Relaxed structures: P4mm BaTiO3(110) on Fm-3m HfO2(110)

3 cells of BaTiO3(110) on 4 of HfO2(110), with [1-11] along [1-10]; the film is strained by +3.5% and +1.9% in the plane and −0.2% along its normal. The learned potential PET-MAD placed the film on the substrate, for up to three pairs of terminations. DFT then relaxed up to 6 Å on each side of the interface, with the rest of the substrate held and the rest of the film rigid, and the same atoms of each slab alone.

The interface (21 Ba, 44 Hf, 151 O and 21 Ti atoms), relaxed in r2SCAN+rVV10:
237
Lattice="7.1247 0 0 0 10.0759 0 0 0 53.76" pbc="T T F"
O 1.782 1.212 7.427
O 5.344 1.212 7.427
O 1.782 3.824 7.425
O 5.344 3.824 7.425
O 1.782 6.25 7.427
O 5.344 6.25 7.427
O 1.782 8.862 7.425
O 5.344 8.862 7.425
Hf 0.001 5.034 7.682
Hf 3.563 5.034 7.682
Hf 0.001 10.072 7.682
Hf 3.563 10.072 7.682
Hf 1.783 2.517 9.079
Hf 5.345 2.517 9.079
Hf 1.783 7.554 9.079
Hf 5.345 7.554 9.079
O 0.001 1.262 9.252
O 3.563 1.262 9.252
O 0.002 3.763 9.251
O 3.564 3.763 9.251
O 0.001 6.3 9.252
O 3.563 6.3 9.252
O 0.002 8.801 9.251
O 3.564 8.801 9.251
O 1.782 1.262 11.032
O 5.344 1.262 11.032
O 1.782 3.783 11.031
O 5.344 3.783 11.031
O 1.782 6.3 11.032
O 5.344 6.3 11.032
O 1.782 8.821 11.031
O 5.344 8.821 11.031
Hf 3.561 0 11.103
Hf 7.124 0 11.103
Hf 3.561 5.038 11.103
Hf 7.124 5.038 11.103
O 0 1.259 12.817
O 3.562 1.259 12.817
Hf 1.781 2.519 12.817
Hf 5.343 2.519 12.817
O 0 3.779 12.817
O 3.562 3.779 12.817
O 0 6.297 12.817
O 3.562 6.297 12.817
Hf 1.781 7.557 12.817
Hf 5.343 7.557 12.817
O 0 8.816 12.817
O 3.562 8.816 12.817
Hf 0 0 14.598
Hf 3.562 0 14.598
O 1.781 1.259 14.598
O 5.343 1.259 14.598
O 1.781 3.779 14.598
O 5.343 3.779 14.598
Hf 0 5.038 14.598
Hf 3.562 5.038 14.598
O 1.781 6.297 14.598
O 5.343 6.297 14.598
O 1.781 8.816 14.598
O 5.343 8.816 14.598
O 0 1.259 16.38
O 3.562 1.259 16.38
Hf 1.781 2.519 16.38
Hf 5.343 2.519 16.38
O 0 3.779 16.38
O 3.562 3.779 16.38
O 0 6.297 16.38
O 3.562 6.297 16.38
Hf 1.781 7.557 16.38
Hf 5.343 7.557 16.38
O 0 8.816 16.38
O 3.562 8.816 16.38
Hf 0 0 18.161
Hf 3.562 0 18.161
O 1.781 1.259 18.161
O 5.343 1.259 18.161
O 1.781 3.779 18.161
O 5.343 3.779 18.161
Hf 0 5.038 18.161
Hf 3.562 5.038 18.161
O 1.781 6.297 18.161
O 5.343 6.297 18.161
O 1.781 8.816 18.161
O 5.343 8.816 18.161
O 0 1.259 19.942
O 3.562 1.259 19.942
Hf 1.781 2.519 19.942
Hf 5.343 2.519 19.942
O 0 3.779 19.942
O 3.562 3.779 19.942
O 0 6.297 19.942
O 3.562 6.297 19.942
Hf 1.781 7.557 19.942
Hf 5.343 7.557 19.942
O 0 8.816 19.942
O 3.562 8.816 19.942
O 1.8 1.018 21.525
O 1.809 6.029 21.491
Hf 3.499 10.032 21.645
O 5.38 3.642 21.692
Hf 3.551 5.014 21.746
Hf 0.028 5.066 21.736
O 5.396 8.674 21.694
Hf 0.023 10.062 21.696
O 5.266 1.118 21.812
O 5.316 6.162 21.845
O 1.694 8.619 21.799
O 1.769 3.597 21.977
O 0.113 1.389 23.353
Hf 5.334 2.457 23.424
O 0.218 6.449 23.415
O 3.599 8.992 23.418
O 3.348 6.514 23.502
O 3.373 1.477 23.618
Hf 5.297 7.65 23.561
O 7.003 8.943 23.626
Hf 1.762 7.829 23.745
O 6.904 3.878 23.811
O 3.885 3.986 23.766
Hf 1.681 2.663 23.92
O 5.394 6.13 24.989
Hf 3.642 0.184 25.208
O 5.455 1.44 25.232
Hf 0.098 5.291 25.234
Hf 3.451 5.41 25.227
Hf 7.087 0.1 25.259
O 1.865 9.166 25.268
O 1.873 4.084 25.392
O 5.054 8.833 25.36
O 1.299 1.566 25.642
O 1.703 6.564 25.583
O 6.545 4.491 26.998
O 3.738 0.717 27.145
O 4.006 5.746 27.171
O 6.798 9.483 27.166
Ba 6.423 1.968 28.06
Ba 4.239 8.428 28.167
Ti 5.418 5.303 28.332
O 4.01 3.198 28.414
Ba 1.817 5.035 28.402
O 6.444 6.803 28.423
Ti 3.067 1.655 28.586
Ti 0.527 8.714 28.585
O 1.785 9.988 28.667
O 1.623 2.512 29.608
O 1.814 7.47 29.647
O 6.485 4.214 29.759
O 4.156 5.898 29.84
O 4.162 0.862 29.856
O 6.508 9.253 29.878
Ti 0.518 3.537 31.109
O 1.698 4.937 31.137
Ti 2.986 6.934 31.075
O 4.092 8.379 31.134
Ti 5.353 0.214 31.241
O 6.463 1.65 31.191
Ba 4.14 3.512 31.179
Ba 6.522 6.785 31.203
Ba 1.775 0.106 31.265
O 6.545 4.164 32.529
O 1.786 7.546 32.494
O 4.194 0.81 32.583
O 1.822 2.484 32.577
O 4.182 5.878 32.616
O 6.528 9.251 32.611
Ba 6.508 1.786 33.973
Ti 2.91 1.891 33.974
O 4.126 3.302 33.973
Ba 1.759 5.145 33.973
Ti 5.285 5.25 33.974
O 6.501 6.661 33.973
Ba 4.134 8.504 33.973
Ti 0.535 8.608 33.974
O 1.751 10.02 33.973
O 4.19 0.816 35.403
O 1.816 2.495 35.353
O 6.565 4.174 35.403
O 4.191 5.853 35.353
O 1.815 7.533 35.403
O 6.566 9.212 35.353
Ba 1.759 0.107 36.779
Ti 5.285 0.212 36.78
O 6.501 1.623 36.779
Ba 4.134 3.466 36.779
Ti 0.535 3.57 36.78
O 1.751 4.982 36.779
Ba 6.508 6.824 36.779
Ti 2.91 6.929 36.78
O 4.126 8.34 36.779
O 4.191 0.816 38.159
O 1.815 2.495 38.209
O 6.566 4.174 38.159
O 4.19 5.853 38.209
O 1.816 7.533 38.159
O 6.565 9.212 38.209
Ba 6.508 1.786 39.585
Ti 2.91 1.891 39.586
O 4.126 3.302 39.585
Ba 1.759 5.145 39.585
Ti 5.285 5.25 39.586
O 6.501 6.661 39.585
Ba 4.134 8.504 39.585
Ti 0.535 8.608 39.586
O 1.751 10.02 39.585
O 4.19 0.816 41.015
O 1.816 2.495 40.965
O 6.565 4.174 41.015
O 4.191 5.853 40.965
O 1.815 7.533 41.015
O 6.566 9.212 40.965
Ba 1.782 0.093 42.352
Ti 5.299 0.216 42.424
O 6.475 1.636 42.419
Ba 4.157 3.452 42.352
Ti 0.549 3.575 42.424
O 1.725 4.994 42.419
Ba 6.532 6.81 42.352
Ti 2.924 6.933 42.424
O 4.1 8.353 42.419
O 1.819 2.498 43.668
O 4.194 5.856 43.668
O 6.569 9.215 43.668
O 4.263 0.745 43.886
O 6.638 4.103 43.886
O 1.888 7.462 43.886
Ti 2.804 1.945 45.086
O 4.188 3.267 45.145
Ti 5.179 5.304 45.086
O 6.563 6.625 45.145
Ti 0.43 8.662 45.086
O 1.813 9.984 45.145
Ba 6.547 1.756 45.298
Ba 1.797 5.114 45.298
Ba 4.172 8.473 45.298
O 1.746 2.544 46.322
O 4.121 5.903 46.322
O 6.495 9.262 46.322

The strained slab of P4mm BaTiO3(110) alone (21 Ba, 63 O and 21 Ti atoms), relaxed in r2SCAN+rVV10:
105
Lattice="7.1247 0 0 0 10.0759 0 0 0 33.6" pbc="T T F"
O 4.39 5.727 7.234
O 1.481 2.611 7.32
O 6.422 9.333 7.322
Ba 6.316 1.779 8.3
Ba 2.022 5.039 8.251
O 3.964 3.016 8.442
Ba 4.13 8.48 8.365
O 1.843 9.974 8.38
Ti 2.552 1.831 8.457
O 6.693 6.799 8.494
Ti 0.382 8.685 8.508
Ti 5.429 5.436 8.584
O 6.605 4.141 9.619
O 1.954 7.484 9.739
O 4.216 0.644 9.801
O 4.267 5.902 9.905
O 1.694 2.413 9.97
O 6.609 9.248 9.968
O 1.732 4.957 11.134
Ti 5.276 0.207 11.222
O 6.413 1.671 11.2
Ba 4.112 3.412 11.204
Ti 0.539 3.555 11.158
Ti 2.954 6.931 11.197
O 4.147 8.328 11.239
Ba 1.768 0.078 11.275
Ba 6.574 6.829 11.303
O 6.539 4.197 12.518
O 4.142 0.82 12.602
O 1.802 7.528 12.566
O 1.784 2.517 12.675
O 4.172 5.838 12.667
O 6.553 9.221 12.683
Ba 6.502 1.78 14.029
Ti 2.903 1.885 14.03
O 4.119 3.296 14.029
Ba 1.752 5.139 14.029
Ti 5.278 5.244 14.03
O 6.494 6.655 14.029
Ba 4.127 8.498 14.029
Ti 0.528 8.602 14.03
O 1.744 10.014 14.029
O 1.809 2.489 15.409
O 4.184 5.847 15.409
O 6.559 9.206 15.409
O 4.183 0.809 15.459
O 6.558 4.168 15.459
O 1.809 7.527 15.459
Ba 1.752 0.101 16.835
Ti 5.278 0.206 16.837
O 6.494 1.617 16.836
Ba 4.127 3.46 16.835
Ti 0.528 3.564 16.837
O 1.744 4.976 16.836
Ba 6.502 6.818 16.835
Ti 2.903 6.923 16.837
O 4.119 8.334 16.836
O 4.184 0.809 18.216
O 6.559 4.168 18.216
O 1.809 7.527 18.216
O 1.809 2.489 18.265
O 4.183 5.847 18.265
O 6.558 9.206 18.265
Ba 6.502 1.78 19.642
Ti 2.903 1.885 19.643
O 4.119 3.296 19.642
Ba 1.752 5.139 19.642
Ti 5.278 5.244 19.643
O 6.494 6.655 19.642
Ba 4.127 8.498 19.642
Ti 0.528 8.602 19.643
O 1.744 10.014 19.642
O 1.809 2.489 21.022
O 4.184 5.847 21.022
O 6.559 9.206 21.022
O 4.183 0.809 21.071
O 6.558 4.168 21.071
O 1.809 7.527 21.071
Ba 1.775 0.087 22.408
Ba 4.15 3.446 22.408
Ba 6.525 6.804 22.408
Ti 5.292 0.21 22.48
O 6.468 1.63 22.476
Ti 0.542 3.568 22.48
O 1.718 4.988 22.476
Ti 2.917 6.927 22.48
O 4.093 8.347 22.476
O 1.812 2.492 23.724
O 4.187 5.851 23.724
O 6.562 9.209 23.724
O 4.256 0.739 23.943
O 6.631 4.097 23.943
O 1.881 7.456 23.943
Ti 2.798 1.939 25.143
Ti 5.172 5.298 25.143
Ti 0.423 8.656 25.143
O 4.181 3.261 25.201
O 6.556 6.619 25.201
O 1.806 9.978 25.201
Ba 6.54 1.75 25.355
Ba 1.79 5.108 25.355
Ba 4.165 8.467 25.355
O 1.739 2.538 26.378
O 4.114 5.897 26.378
O 6.489 9.256 26.378
